Relaxed surfaces of La3Zn22 (I41/amd)

Miller indices refer to the conventional cell with roughly a = 8.9 Å, c = 21.2 Å. A slab's termination, or an adsorbate's site, needn't be the most stable one. Unless it was free, the lattice is the bulk crystal's, which may come from another functional.

A (213) slab (18 La and 132 Zn atoms), relaxed in r2SCAN+rVV10 with the first 55 atoms held:
150
Lattice="12.2579 0 0 3.1769 19.4763 0 0 0 25.811" pbc="T T F"
La 6.64 4.915 11.101
Zn 11.507 16.949 11.107
Zn 5.654 8.184 11.262
Zn 7.205 17.976 11.343
Zn 3.664 6.312 11.389
Zn 9.607 3.847 11.517
Zn 9.793 6.577 11.465
La 4.428 11.274 11.564
Zn 3.345 14.431 11.633
Zn 5.112 16.25 11.693
Zn 1.651 4.843 11.862
Zn 12.033 3.036 11.994
La 12.769 7.914 11.961
Zn 7.436 10.187 11.977
Zn 7.493 12.774 11.994
Zn 13.621 12.774 11.994
Zn 7.549 15.361 12.011
La 14.474 17.634 12.027
Zn 10.157 1.229 12.126
Zn 9.873 9.298 12.295
Zn 11.64 11.117 12.355
La 10.557 14.274 12.424
Zn 2.201 2.225 12.471
Zn 5.192 18.971 12.523
Zn 7.78 7.572 12.645
Zn 11.321 19.236 12.599
Zn 9.331 17.364 12.726
La 5.168 1.156 12.888
Zn 3.478 8.599 12.881
Zn 3.96 4.196 13.097
Zn 11.449 5.325 13.051
Zn 5.511 13.988 13.178
Zn 8.064 2.507 13.338
Zn 5.32 6.533 13.398
Zn 13.977 10.603 13.395
Zn 13.565 14.977 13.351
Zn 8.679 5.167 13.53
Zn 9.258 11.655 13.543
Zn 12.283 1.015 13.624
Zn 5.904 9.034 13.715
Zn 11.783 17.054 13.807
Zn 2.55 6.413 13.887
Zn 3.13 12.901 13.9
Zn 10.089 7.465 14.035
Zn 6.488 11.535 14.032
Zn 10.501 3.091 14.079
Zn 3.744 15.562 14.092
Zn 6.297 4.081 14.252
Zn 7.848 13.872 14.333
Zn 12.617 12.744 14.379
Zn 8.33 9.469 14.549
La 6.64 16.912 14.542
Zn 2.477 0.705 14.704
Zn 4.028 10.496 14.785
Zn 3.664 18.309 14.831
Zn 8.629 15.703 7.99
Zn 6.704 13.966 8.143
La 7.585 18.813 8.12
Zn 3.205 2.513 8.311
Zn 7.194 5.699 8.257
Zn 12.922 11.364 8.323
Zn 7.471 0.679 8.414
Zn 13.004 14.053 8.37
Zn 10.532 17.598 8.429
Zn 1.307 0.794 8.459
Zn 7.484 3.161 8.538
Zn 4.989 4.29 8.462
Zn 4.827 12.363 8.473
Zn 3.017 10.485 8.56
La 3.731 15.496 8.578
La 2.157 5.717 8.662
Zn 13.302 8.842 8.828
La 10.561 2.275 8.934
Zn 5.21 7.052 8.997
Zn 5.408 9.686 8.971
Zn 13.038 16.791 8.955
Zn 14.831 18.65 8.979
Zn 9.465 5.359 9.224
Zn 11.329 7.283 9.245
Zn 10.919 15.139 9.171
La 8.309 8.547 9.432
Zn 6.589 16.194 9.482
Zn 7.07 11.643 9.58
Zn 2.527 12.829 9.592
Zn 5.476 1.928 9.676
Zn 8.738 13.739 9.74
Zn 11.391 12.648 9.839
Zn 1.226 3.022 9.866
Zn 11.233 9.933 9.92
Zn 4.916 18.146 9.92
Zn 12.426 19.116 9.989
Zn 3.255 8.459 10.092
Zn 11.781 5.026 10.307
Zn 9.066 16.477 10.36
Zn 3.108 0.879 10.457
Zn 5.705 13.941 10.533
Zn 9.637 19.009 10.545
Zn 3.703 3.54 10.712
Zn 13.256 14.974 10.737
Zn 13.715 10.59 10.754
Zn 9.386 11.428 10.766
Zn 0.343 0.779 10.927
Zn 7.885 1.824 10.858
Zn 9.607 15.87 14.924
Zn 9.805 18.542 14.872
Zn 12.456 6.894 14.979
La 1.271 3.766 15.093
Zn 1.955 8.742 15.149
Zn 4.225 2.633 15.333
Zn 13.869 16.833 15.274
La 9.579 0.437 15.38
Zn 4.271 5.257 15.37
Zn 10.435 5.344 15.357
Zn 12.034 15.055 15.367
Zn 4.397 7.859 15.485
La 11.322 10.084 15.498
Zn 10.179 13.144 15.544
Zn 6.717 1.749 15.623
Zn 8.479 3.612 15.861
La 7.373 6.796 15.92
Zn 14.514 14.338 15.987
Zn 2.106 11.613 16.054
Zn 8.141 11.77 16.082
Zn 6.153 9.983 16.261
La 5.171 13.207 16.34
Zn 0.217 1.103 16.571
Zn 3.98 16.214 16.565
Zn 11.596 17.297 16.695
Zn 10.95 3.132 16.787
Zn 8.082 14.532 16.753
Zn 2.319 6.315 16.874
Zn 12.401 13.024 16.906
Zn 6.17 4.09 17.041
Zn 5.014 18.546 17.049
Zn 8.578 9.445 17.106
Zn 2.668 1.483 17.205
Zn 8.971 16.909 17.243
Zn 14.681 18.261 17.193
Zn 10.304 7.568 17.348
Zn 12.83 8.021 17.35
Zn 9.954 19.251 17.275
Zn 12.088 5.547 17.368
Zn 10.565 14.922 17.406
Zn 3.554 3.936 17.516
Zn 6.382 16.307 17.511
Zn 7.424 18.871 17.509
Zn 5.161 1.752 17.651
Zn 9.503 5.147 17.709
Zn 4.734 6.279 17.675
La 3.428 9.358 17.866

A (312) slab (24 La and 176 Zn atoms), relaxed in r2SCAN+rVV10 with the first 84 atoms held:
200
Lattice="12.2579 0 0 -0.4497 24.8466 0 0 0 27.5129" pbc="T T F"
Zn 2.664 2.15 11.598
Zn -0.169 9.938 11.599
Zn 5.548 8.461 11.656
Zn 4.493 18.947 11.748
Zn 11.52 20.644 11.841
Zn 5.253 5.752 11.889
Zn 8.284 12.004 11.913
Zn 1.89 12.914 11.852
Zn 8.5 14.531 11.899
Zn 1.722 19.373 12.018
La 9.933 2.729 12.097
Zn 11.382 5.613 12.128
La 6.532 21.364 12.097
Zn 8.059 24.289 12.151
Zn 5.848 11.143 12.299
Zn 10.838 15.623 12.293
Zn 0.78 7.615 12.405
Zn 7.886 9.344 12.409
Zn 1.389 22.043 12.415
Zn 6.966 1.67 12.537
Zn 4.791 3.341 12.53
Zn 10.267 8.06 12.64
Zn 4.54 0.755 12.755
La 2.84 10.072 12.755
Zn 4.316 13.178 12.755
La 5.792 16.284 12.755
Zn 10.622 18.296 12.869
Zn 3.841 23.015 12.979
Zn 1.665 24.686 12.972
Zn 7.242 4.313 13.095
Zn 0.746 17.012 13.1
Zn 7.851 18.741 13.105
Zn 10.051 10.734 13.216
Zn 2.783 15.213 13.21
Zn 0.572 2.068 13.358
La 2.1 4.992 13.412
Zn 9.508 20.743 13.381
La 10.956 23.627 13.412
Zn 6.909 6.984 13.491
Zn 0.131 11.825 13.61
Zn 0.347 14.352 13.596
Zn 3.379 20.605 13.62
Zn 9.369 5.713 13.668
Zn 6.741 13.442 13.657
Zn 4.138 7.409 13.761
Zn 8.8 16.419 13.91
Zn 3.083 17.896 13.853
Zn 5.967 24.207 13.911
Zn 5.904 9.289 14.104
Zn 12.033 9.289 14.104
Zn 3.008 2.159 14.297
Zn 5.392 19.217 14.296
Zn 8.725 0.682 14.354
Zn 7.67 11.168 14.446
Zn 5.067 5.135 14.55
Zn 2.44 12.865 14.539
Zn 11.461 4.225 14.611
Zn 11.677 6.752 14.597
Zn 7.98 22.819 14.587
Zn 4.899 11.594 14.716
La 9.708 13.585 14.795
Zn 11.236 16.51 14.849
La 0.403 19.797 14.795
Zn 1.851 22.681 14.826
Zn 9.025 3.364 14.997
Zn 1.757 7.844 14.991
Zn 11.063 1.565 15.107
Zn 4.566 14.264 15.113
Zn 3.507 24.683 15.102
Zn 9.693 18.738 15.235
Zn 7.518 20.409 15.228
Zn 1.186 0.281 15.338
La 6.017 2.293 15.453
Zn 7.493 5.399 15.453
La 8.969 8.505 15.453
Zn 7.268 17.823 15.453
Zn 1.541 10.517 15.567
Zn 7.017 15.236 15.677
Zn 4.842 16.907 15.67
Zn 3.922 9.233 15.798
Zn 11.028 10.962 15.803
Zn 9.97 21.381 15.793
Zn 0.97 2.955 15.914
Zn 5.96 7.435 15.908
Zn 4.116 1.553 8.092
Zn 6.475 2.606 8.368
Zn 6.652 5.139 8.537
Zn 6.132 0.012 8.647
Zn 0.025 15.068 8.745
Zn 2.985 7.345 8.785
Zn 2.312 16.209 9.04
Zn 1.704 1.906 9.071
Zn 8.812 3.742 9.1
Zn 8.454 1.199 9.243
Zn 1.975 13.561 9.316
Zn 5.349 22.405 9.331
Zn 11.156 2.252 9.379
Zn 5.417 7.258 9.367
La 6.844 10.45 9.438
Zn 5.133 19.866 9.43
Zn 10.947 20.937 9.369
La 3.741 4.329 9.459
Zn 2.726 18.852 9.512
Zn 8.263 13.391 9.589
Zn 9.86 15.362 9.579
Zn 10.923 4.976 9.72
Zn 4.781 17.212 9.683
Zn 7.652 23.55 9.683
Zn 3.87 9.516 9.751
Zn 1.675 11.146 9.913
Zn 1.184 20.946 9.864
Zn 6.993 15.764 9.966
La 11.893 17.882 10.015
La 2.678 24.092 9.984
Zn 1.351 8.689 10.073
Zn 1.078 6.085 10.215
Zn 11.236 7.619 10.215
Zn 4.082 12.047 10.296
Zn -0.296 23.04 10.418
Zn 9.923 24.718 10.392
Zn 5.14 1.704 10.501
Zn 3.955 14.75 10.473
Zn 6.909 18.441 10.512
La 8.267 6.564 10.708
Zn 9.684 9.708 10.664
La 11.186 12.737 10.687
Zn 0.675 3.61 10.776
Zn 6.825 3.62 10.778
Zn 6.156 13.411 10.891
Zn 9.185 19.655 10.875
Zn 3.501 21.227 10.889
Zn 9.398 22.22 10.943
Zn 0.416 0.753 11.039
Zn 0.944 15.212 11.226
Zn 8.921 17.095 11.226
Zn 5.621 24.257 11.27
Zn 3.219 7.162 11.366
Zn 2.787 17.028 11.424
Zn 0.395 13.034 15.994
La 1.828 15.946 16.109
Zn 3.342 19.156 16.136
La 4.858 22.025 16.109
Zn 3.318 4 16.178
Zn -0.233 22.803 16.229
Zn 9.679 24.075 16.211
Zn 9.92 5.631 16.277
Zn 3.518 6.582 16.297
Zn 6.532 12.832 16.394
Zn 6.864 24.418 16.501
Zn 6.249 10.078 16.56
Zn 9.141 16.402 16.629
Zn 9.039 1.526 16.747
Zn 12.038 8.643 16.678
Zn 8.602 11.42 16.814
Zn 2.876 1.463 16.965
Zn 10.852 3.346 16.994
Zn 11.384 17.823 16.955
Zn 5.751 19.152 17.062
Zn 1.963 21.159 17.181
Zn 5.689 5.151 17.32
Zn 7.875 22.218 17.263
Zn 2.26 23.728 17.313
Zn 11.131 14.945 17.373
La 0.643 5.81 17.502
La 3.6 12.02 17.546
Zn 4.997 0.16 17.561
Zn 7.97 3.875 17.627
Zn 2.16 8.921 17.58
Zn 5.108 14.92 17.577
Zn 1.479 18.678 17.838
Zn 11.664 20.425 17.848
Zn 7.775 6.522 17.893
Zn 6.684 16.907 17.864
Zn 0.597 11.04 17.97
Zn 10.704 12.515 17.972
Zn 3.964 17.356 18.027
La 12.167 0.688 18.196
Zn 4.751 2.807 18.224
Zn 10.201 7.42 18.238
Zn 10.496 9.911 18.151
La 8.715 19.334 18.178
Zn 10.179 22.496 18.337
Zn 7.053 1.512 18.404
Zn 0.874 13.614 18.439
Zn 3.564 5.134 18.541
Zn 8.036 9.021 18.488
Zn 1.957 3.194 18.626
Zn 8.612 24.549 18.615
Zn 6.523 11.235 18.734
Zn 0.467 22.532 18.711
La 5.024 8.109 18.757
La 8.045 14.244 18.755
Zn 2.952 15.012 18.801
Zn 9.893 5.032 18.873
Zn 0.568 16.312 18.941
Zn 10.139 16.616 19.061
Zn 9.465 2.347 19.17
Zn 8.875 11.269 19.436
Zn 11.788 3.488 19.456
Zn 11.717 18.528 19.462

A (103) slab (12 La and 88 Zn atoms), relaxed in r2SCAN+rVV10 with the first 37 atoms held:
100
Lattice="8.8252 0 0 -4.4126 16.9278 0 0 0 26.2821" pbc="T T F"
Zn 6.619 7.337 11.174
Zn 0.146 0.551 11.293
Zn 4.266 0.551 11.293
Zn 6.619 1.904 11.481
Zn 2.206 6.676 11.501
Zn 0.195 14.987 11.623
Zn 4.218 14.987 11.623
Zn 2.206 2.286 11.96
Zn -0.889 9.673 12.035
Zn 5.301 9.673 12.035
Zn 0.052 12.283 12.004
Zn 4.361 12.283 12.004
La 2.206 9.822 12.221
Zn -2.206 13.823 12.232
Zn 0.052 7.216 12.727
Zn 4.361 7.216 12.727
Zn 0.916 4.643 12.803
Zn 3.496 4.643 12.803
Zn 2.206 13.357 12.804
La 6.619 4.769 12.962
Zn -0.146 2.167 13.32
Zn 4.559 2.167 13.32
Zn 6.619 8.138 13.649
La 2.206 16.56 13.596
La -2.206 16.644 13.702
Zn -0.146 14.109 13.978
Zn 4.559 14.109 13.978
La -2.206 11.508 14.337
Zn 2.206 2.92 14.494
Zn 0.916 11.634 14.495
Zn 3.496 11.634 14.495
Zn 0.052 9.061 14.572
Zn 4.361 9.061 14.572
Zn 6.619 2.453 15.066
La 2.206 6.455 15.077
Zn -0.889 6.604 15.264
Zn 5.301 6.604 15.264
Zn -0.045 9.002 7.973
Zn 4.457 9.002 7.973
La 6.619 6.581 8.093
La 2.206 6.592 8.197
Zn -2.207 15.132 8.297
Zn 0.12 4.035 8.47
Zn 4.293 4.035 8.471
La 2.206 1.534 8.81
Zn 5.328 1.555 9.015
Zn 7.91 1.556 9.015
Zn 2.206 9.789 8.962
Zn 0.019 15.935 9.089
Zn 4.394 15.934 9.09
Zn -2.206 9.45 9.415
La 2.206 13.29 9.589
Zn 6.619 3.852 9.66
Zn 5.304 13.449 9.685
Zn -0.892 13.451 9.687
Zn 0.058 10.89 9.811
Zn 4.354 10.889 9.811
Zn 2.207 4.341 10.281
Zn 0.222 8.131 10.284
Zn 4.19 8.13 10.284
Zn 2.206 16.452 10.27
Zn -0.196 5.671 10.456
Zn 4.609 5.672 10.457
Zn -2.206 15.931 10.731
Zn -0.009 3.139 10.935
Zn 4.422 3.139 10.936
Zn -2.207 11.586 10.902
Zn 0.065 4.027 15.272
Zn 4.348 4.026 15.27
Zn 2.206 13.971 15.359
Zn 0.217 1.325 15.634
Zn 4.195 1.325 15.633
Zn -2.206 14.352 15.794
Zn 0.227 15.71 15.928
Zn 4.185 15.71 15.929
Zn 2.206 9.5 16.024
Zn 6.619 4.695 16.413
Zn 0.052 13.134 16.635
Zn 4.362 13.135 16.636
Zn 6.62 0.55 16.801
Zn -0.05 10.632 16.81
Zn 4.462 10.632 16.812
Zn -2.206 16.884 16.893
Zn 2.207 11.868 17.009
Zn 0.129 8.085 17.136
Zn 4.284 8.085 17.135
Zn -2.206 9.406 17.163
Zn -2.205 12.235 17.396
Zn 0.019 5.434 17.493
Zn 4.394 5.433 17.492
Zn 5.294 2.834 17.565
Zn 7.944 2.835 17.565
Zn 6.619 6.963 17.647
La 2.206 3.001 17.713
Zn 2.207 6.558 18.039
Zn -0.034 0.419 18.084
Zn 4.447 0.419 18.084
Zn -3.454 14.933 18.152
Zn -0.956 14.933 18.152
La 2.207 14.816 18.385

A (305) slab (30 La and 220 Zn atoms), relaxed in r2SCAN+rVV10 with the first 84 atoms held:
250
Lattice="8.8252 0 0 -4.4126 38.5823 0 0 0 27.5257" pbc="T T F"
Zn -0.052 24.443 11.604
Zn 4.465 24.443 11.604
Zn -0.889 12.732 11.687
Zn 5.301 12.732 11.687
La 2.206 12.928 11.824
Zn 2.206 22.902 11.825
Zn -0.052 1.69 11.88
Zn 4.465 1.69 11.88
Zn 2.206 9.707 12.031
Zn -0.195 28.886 12.191
Zn 4.608 28.886 12.191
Zn -0.146 17.538 12.285
Zn 4.559 17.538 12.285
Zn 0 6.132 12.466
Zn 4.413 6.132 12.466
Zn 2.206 25.423 12.466
Zn -0.146 33.308 12.647
Zn 4.559 33.308 12.647
Zn -0.195 21.96 12.741
Zn 4.608 21.96 12.741
Zn 6.619 2.557 12.901
Zn 0.052 10.574 13.051
Zn 4.361 10.574 13.051
Zn 2.206 27.945 13.106
La 2.206 37.919 13.108
Zn -3.524 38.115 13.244
Zn -0.889 38.115 13.244
Zn -0.052 26.403 13.327
Zn 4.465 26.403 13.327
Zn 2.206 2.016 13.403
Zn 6.619 5.127 13.371
La 6.619 15.147 13.371
Zn 0.916 15.313 13.487
Zn 3.496 15.313 13.487
Zn 0.146 3.777 13.577
Zn 4.266 3.777 13.577
Zn 2.206 17.813 13.623
La -2.206 30.957 13.634
Zn 2.206 34.364 13.557
Zn 2.206 5.63 13.722
Zn 6.619 11.721 13.672
La 2.206 31.068 13.711
Zn 0.146 19.666 13.768
Zn 4.266 19.666 13.768
Zn -2.206 27.661 13.788
Zn 0.916 8.13 13.858
Zn 3.496 8.13 13.858
Zn 2.206 21.426 13.942
La 6.619 8.296 13.974
Zn 6.619 18.315 13.973
Zn 0.052 35.622 14.018
Zn 4.361 35.622 14.018
Zn 0.889 23.91 14.101
Zn 3.524 23.91 14.101
La -2.206 24.106 14.237
Zn -2.206 34.08 14.239
Zn 0.052 12.869 14.294
Zn 4.361 12.869 14.294
Zn -2.206 20.885 14.444
Zn 4.608 1.483 14.604
Zn 8.63 1.483 14.604
Zn 0.146 28.717 14.698
Zn 4.266 28.717 14.698
Zn 0 17.311 14.879
Zn 4.413 17.311 14.879
Zn -2.206 36.602 14.879
Zn -0.146 5.904 15.06
Zn 4.559 5.904 15.06
Zn 0.195 33.138 15.154
Zn 4.218 33.138 15.154
Zn 2.206 13.736 15.314
Zn 2.206 0.541 15.52
La 2.206 10.515 15.521
Zn -0.052 21.752 15.465
Zn 4.465 21.752 15.465
Zn -0.889 10.711 15.658
Zn 5.301 10.711 15.658
Zn 0.052 37.582 15.741
Zn 4.361 37.582 15.741
Zn 6.619 13.195 15.817
Zn 2.206 16.306 15.785
La 2.206 26.325 15.784
Zn -0.916 26.492 15.9
Zn 5.329 26.492 15.9
Zn -0.04 11.038 7.958
Zn 4.453 11.035 7.957
La 2.207 15.459 8.335
Zn 0.233 38.197 8.254
Zn 4.183 38.197 8.253
Zn 0.032 26.663 8.447
Zn 4.382 26.664 8.445
Zn -0.936 15.75 8.496
Zn 5.35 15.746 8.495
Zn 2.209 18.745 8.496
La 2.21 31.371 8.532
Zn 2.209 5.63 8.604
Zn 6.62 18.223 8.644
Zn 0.045 4.038 8.69
Zn 4.369 4.037 8.69
Zn 2.208 12.082 8.663
Zn 2.207 21.386 8.747
Zn 2.207 27.978 8.689
La 6.62 8.692 8.768
Zn -3.443 31.414 8.832
Zn -0.966 31.416 8.828
Zn -2.204 33.907 8.81
La 2.205 8.838 8.856
Zn -0.153 20.052 8.936
Zn 4.57 20.054 8.936
Zn -2.208 21.917 8.898
Zn -0.933 24.338 8.938
Zn 5.346 24.34 8.939
Zn -2.205 37.653 8.908
Zn 0.939 1.665 8.989
Zn 3.478 1.664 8.992
Zn 6.619 5.162 8.988
Zn -0.213 35.827 8.977
Zn 4.63 35.828 8.978
La 2.205 24.573 9.135
Zn 2.208 34.648 9.117
Zn 0.056 13.326 9.213
Zn 4.356 13.327 9.216
Zn 6.619 11.801 9.262
Zn -0.015 29.092 9.427
Zn 4.429 29.091 9.428
La 6.621 1.824 9.454
Zn 2.206 37.137 9.605
Zn 0.052 6.422 9.731
Zn 4.362 6.424 9.729
Zn 0.194 17.663 9.679
Zn 4.224 17.664 9.676
Zn 0.063 33.514 9.848
Zn 4.354 33.514 9.847
Zn 6.619 14.248 10.13
Zn 0.154 22.277 10.078
Zn 4.258 22.278 10.077
Zn 0.209 10.787 10.427
Zn 4.2 10.789 10.426
Zn -2.204 29.847 10.604
Zn 6.619 16.776 10.797
La -2.205 26.693 10.757
Zn 0.044 37.916 10.811
Zn 4.37 37.915 10.81
Zn 0.918 26.949 10.886
Zn 3.497 26.948 10.885
La 2.206 3.919 11.018
Zn 0.083 15.228 10.966
Zn 4.33 15.23 10.966
Zn 2.208 29.422 10.953
Zn -2.205 32.542 11.045
Zn 2.207 0.591 11.116
Zn 5.33 4.13 11.161
Zn 7.907 4.129 11.161
Zn 6.618 6.661 11.156
Zn -2.207 23.212 11.191
Zn 0.202 31.212 11.184
Zn 4.212 31.211 11.185
Zn -0.133 8.465 11.293
Zn 4.545 8.467 11.292
Zn 2.205 16.527 11.35
La 2.206 19.802 11.303
La -2.205 19.919 11.302
Zn 2.207 33.035 11.26
Zn 2.207 7.115 11.475
Zn 6.617 10.239 11.481
Zn 0.915 35.505 11.465
Zn 3.501 35.506 11.467
La -2.205 35.706 11.537
Zn 2.208 6.9 15.998
Zn -0.14 14.966 16.043
Zn 4.551 14.967 16.043
La 6.618 3.506 16.1
La 2.206 3.606 16.12
Zn -2.207 28.999 16.077
Zn 6.619 16.764 16.174
Zn -0.908 19.307 16.202
Zn 5.32 19.307 16.202
Zn 2.206 22.884 16.158
Zn -0.191 30.818 16.167
Zn 4.604 30.819 16.166
Zn 6.62 0.21 16.342
La 2.205 19.505 16.294
Zn 2.207 29.49 16.299
Zn 0.086 8.195 16.374
Zn 4.327 8.197 16.374
Zn -2.207 32.601 16.386
Zn 6.62 6.649 16.547
Zn -3.491 35.085 16.471
Zn -0.923 35.085 16.469
Zn -0.036 24.095 16.552
Zn 4.447 24.096 16.553
La 2.206 35.358 16.6
Zn 2.205 32.187 16.747
Zn 0.194 12.651 16.919
Zn 4.22 12.651 16.92
Zn 0.141 1.27 17.086
Zn 4.275 1.269 17.086
Zn 6.619 9.181 17.194
Zn -0.063 28.525 17.483
Zn 4.473 28.524 17.483
Zn 0.069 16.987 17.62
Zn 4.337 16.99 17.616
Zn 0.175 5.715 17.662
Zn 4.235 5.717 17.663
Zn -2.206 24.918 17.71
La -2.209 21.637 17.896
Zn 0.023 32.925 17.929
Zn 4.392 32.926 17.929
Zn 0.056 10.09 18.116
Zn 4.356 10.091 18.119
Zn 6.618 11.626 18.068
Zn 0.891 21.931 18.247
Zn 3.518 21.93 18.247
Zn -2.207 27.4 18.228
La -2.205 37.544 18.23
Zn 6.617 18.236 18.324
Zn 2.206 24.435 18.412
Zn 0.228 26.247 18.395
Zn 4.184 26.246 18.395
La 2.208 14.564 18.47
Zn 2.204 28.145 18.541
Zn 0.971 30.607 18.527
Zn 3.442 30.609 18.526
Zn 0.944 37.654 18.488
Zn 3.471 37.652 18.489
Zn -0.129 3.389 18.647
Zn 4.539 3.391 18.649
La 6.614 14.728 18.555
Zn -2.205 34.038 18.639
Zn 6.617 5.193 18.728
Zn 2.205 11.327 18.696
Zn -0.037 19.373 18.683
Zn 4.446 19.373 18.682
Zn 6.62 1.661 18.799
Zn 5.345 7.673 18.824
Zn 7.892 7.674 18.825
Zn 2.201 17.661 18.791
La -2.207 30.657 18.804
Zn 2.205 4.7 18.935
Zn -0.039 35.344 18.9
Zn 4.455 35.343 18.904
La 2.206 7.964 19.005
Zn 2.207 2.172 19.145
Zn -0.284 23.917 19.11
Zn 4.694 23.916 19.111
Zn -0.049 12.357 19.38
Zn 4.459 12.355 19.381
Zn 2.204 20.139 19.39
Zn 0.105 1.029 19.666
Zn 4.308 1.03 19.665

A (112) slab (12 La and 88 Zn atoms), relaxed in r2SCAN+rVV10 with the first 38 atoms held:
100
Lattice="12.2579 0 0 0 12.4807 0 0 0 26.2756" pbc="T T F"
Zn 8.289 0.138 11.14
Zn 2.16 6.102 11.14
Zn 8.369 2.982 11.187
Zn 2.24 3.258 11.187
Zn 0.393 7.867 11.584
Zn 6.522 10.854 11.584
Zn 4.597 6.869 11.691
Zn 10.726 11.852 11.691
Zn 0.25 1.493 11.826
Zn 6.379 4.747 11.826
La 7.605 7.8 12.388
Zn 4.54 9.361 12.388
Zn 10.669 9.361 12.388
La 1.476 10.921 12.388
Zn 2.702 1.493 12.95
Zn 8.831 4.747 12.95
Zn 10.613 6.869 13.084
Zn 4.484 11.852 13.084
Zn 2.559 7.867 13.191
Zn 8.688 10.854 13.191
Zn 6.921 0.138 13.635
Zn 6.841 2.982 13.588
Zn 0.712 3.258 13.588
Zn 0.792 6.102 13.635
La 9.817 1.56 13.696
La 3.688 4.68 13.696
Zn 0.177 8.712 14.185
Zn 6.306 10.009 14.185
Zn 4.896 7.66 14.333
Zn 11.025 11.061 14.333
Zn 0.526 0.648 14.391
Zn 4.828 1.7 14.448
Zn 10.957 4.54 14.448
Zn 6.655 5.592 14.391
Zn 9.665 8.732 14.688
Zn 3.536 9.989 14.688
Zn 2.952 0 15.073
Zn 9.081 6.24 15.073
Zn 5.713 1.547 8.103
Zn 11.842 4.694 8.103
La 0.736 7.776 8.345
La 6.865 10.945 8.345
Zn 10.036 6.408 8.401
Zn 9.904 9.186 8.392
Zn 3.775 9.535 8.392
Zn 3.907 12.313 8.401
Zn 3.347 2.539 8.811
Zn 9.476 3.701 8.811
Zn 8.09 1.46 8.919
Zn 1.961 4.781 8.919
Zn 3.692 6.834 9.011
Zn 9.821 11.887 9.011
Zn 0.606 2.488 9.195
Zn 6.735 3.752 9.195
Zn 7.923 7.952 9.174
Zn 1.794 10.769 9.174
Zn 6.129 6.246 9.613
Zn 0 12.475 9.613
Zn 5.536 8.694 9.989
Zn 11.664 10.027 9.989
Zn 10.427 1.666 10.213
Zn 4.298 4.575 10.213
Zn 2.34 0.667 10.296
Zn 8.469 5.573 10.296
Zn 10.318 7.64 10.559
Zn 2.74 8.668 10.633
Zn 8.869 10.053 10.633
Zn 4.189 11.081 10.559
La 5.346 1.608 11.138
La 11.475 4.632 11.138
Zn 2.404 2.485 15.476
Zn 8.533 3.755 15.476
Zn 11.544 6.793 15.636
Zn 5.415 11.928 15.636
Zn 7.096 1.507 15.768
Zn 0.967 4.733 15.768
Zn 7.236 7.971 15.762
Zn 1.107 10.75 15.762
Zn 11.845 2.435 16.081
Zn 5.717 3.806 16.081
Zn 5.126 6.333 16.455
La 2.23 7.741 16.473
La 8.359 10.98 16.473
Zn 11.255 12.388 16.455
Zn 5.224 9.244 16.601
Zn 11.353 9.477 16.601
Zn 9.451 1.623 16.983
Zn 3.322 4.617 16.983
Zn 1.435 0.54 17.117
Zn 7.564 5.7 17.117
Zn 9.452 7.733 17.184
Zn 3.323 10.988 17.184
La 4.379 1.591 17.771
Zn 1.428 3.003 17.848
Zn 7.557 3.237 17.848
La 10.508 4.649 17.771
Zn 11.779 7.447 18.138
Zn 5.65 11.274 18.138
Zn 7.35 0.805 18.327
Zn 1.221 5.435 18.327

A (103) slab (12 La and 88 Zn atoms), relaxed in r2SCAN+rVV10 with the first 39 atoms held:
100
Lattice="8.8252 0 0 -4.4126 16.9278 0 0 0 26.6408" pbc="T T F"
Zn 0.146 0.551 11.293
Zn 4.266 0.551 11.293
Zn 6.619 1.904 11.481
Zn 2.206 6.676 11.501
Zn 0.195 14.987 11.623
Zn 4.218 14.987 11.623
Zn 2.206 2.286 11.96
Zn -0.889 9.673 12.035
Zn 5.301 9.673 12.035
Zn 0.052 12.283 12.004
Zn 4.361 12.283 12.004
La 2.206 9.822 12.221
Zn -2.206 13.823 12.232
Zn 0.052 7.216 12.727
Zn 4.361 7.216 12.727
Zn 0.916 4.643 12.803
Zn 3.496 4.643 12.803
Zn 2.206 13.357 12.804
La 6.619 4.769 12.962
Zn -0.146 2.167 13.32
Zn 4.559 2.167 13.32
Zn 6.619 8.138 13.649
La 2.206 16.56 13.596
La -2.206 16.644 13.702
Zn -0.146 14.109 13.978
Zn 4.559 14.109 13.978
La -2.206 11.508 14.337
Zn 2.206 2.92 14.494
Zn 0.916 11.634 14.495
Zn 3.496 11.634 14.495
Zn 0.052 9.061 14.572
Zn 4.361 9.061 14.572
Zn 6.619 2.453 15.066
La 2.206 6.455 15.077
Zn 0.052 3.994 15.294
Zn 4.361 3.994 15.294
Zn -0.889 6.604 15.264
Zn 5.301 6.604 15.264
Zn 2.206 13.991 15.339
Zn -0.018 9.02 7.997
La 6.718 6.546 8.149
La 2.14 6.552 8.217
Zn -2.217 15.126 8.317
Zn 0.111 4.058 8.484
Zn 4.315 4.069 8.472
La 2.213 1.548 8.816
Zn 5.335 1.564 9.037
Zn 7.917 1.553 9.011
Zn 2.213 9.72 9.072
Zn 0.02 15.929 9.11
Zn 4.39 15.951 9.085
Zn -2.158 9.427 9.487
La 2.202 13.295 9.598
Zn 6.622 3.856 9.678
Zn 5.292 13.418 9.665
Zn -0.893 13.453 9.679
Zn 0.039 10.924 9.773
Zn 4.353 10.857 9.823
Zn 4.311 8.258 9.937
Zn 2.215 4.34 10.295
Zn 0.236 8.107 10.299
Zn 2.21 16.452 10.278
Zn 4.559 5.766 10.431
Zn -0.193 5.661 10.495
Zn -2.214 15.938 10.733
Zn 0.001 3.132 10.931
Zn 4.429 3.168 10.933
Zn -2.214 11.589 10.901
Zn 6.588 7.346 11.148
Zn 0.231 1.308 15.632
Zn 4.184 1.325 15.643
Zn -2.255 14.381 15.823
Zn 4.187 15.706 15.931
Zn 2.198 9.533 16.026
Zn 0.204 15.728 15.989
Zn -0.043 13.165 16.289
Zn 6.613 4.674 16.422
Zn -2.224 9.182 16.576
Zn 4.328 13.111 16.634
Zn 6.625 0.553 16.812
Zn -0.118 10.592 16.846
Zn 4.493 10.617 16.787
Zn -2.171 16.835 16.931
Zn 0.176 8.044 17.132
Zn 4.227 8.052 17.125
Zn 2.168 11.86 17.143
Zn 0.004 5.414 17.505
Zn 4.394 5.403 17.513
Zn -2.256 12.276 17.499
Zn 5.294 2.813 17.601
Zn 7.936 2.802 17.571
La 2.203 2.976 17.72
Zn 6.614 6.927 17.659
Zn 0.005 0.41 18.079
Zn 4.44 0.409 18.108
Zn 2.205 6.499 18.052
Zn -3.425 14.903 18.147
Zn -0.907 14.847 18.293
La 2.233 14.831 18.43
Zn 0.099 12.519 18.672
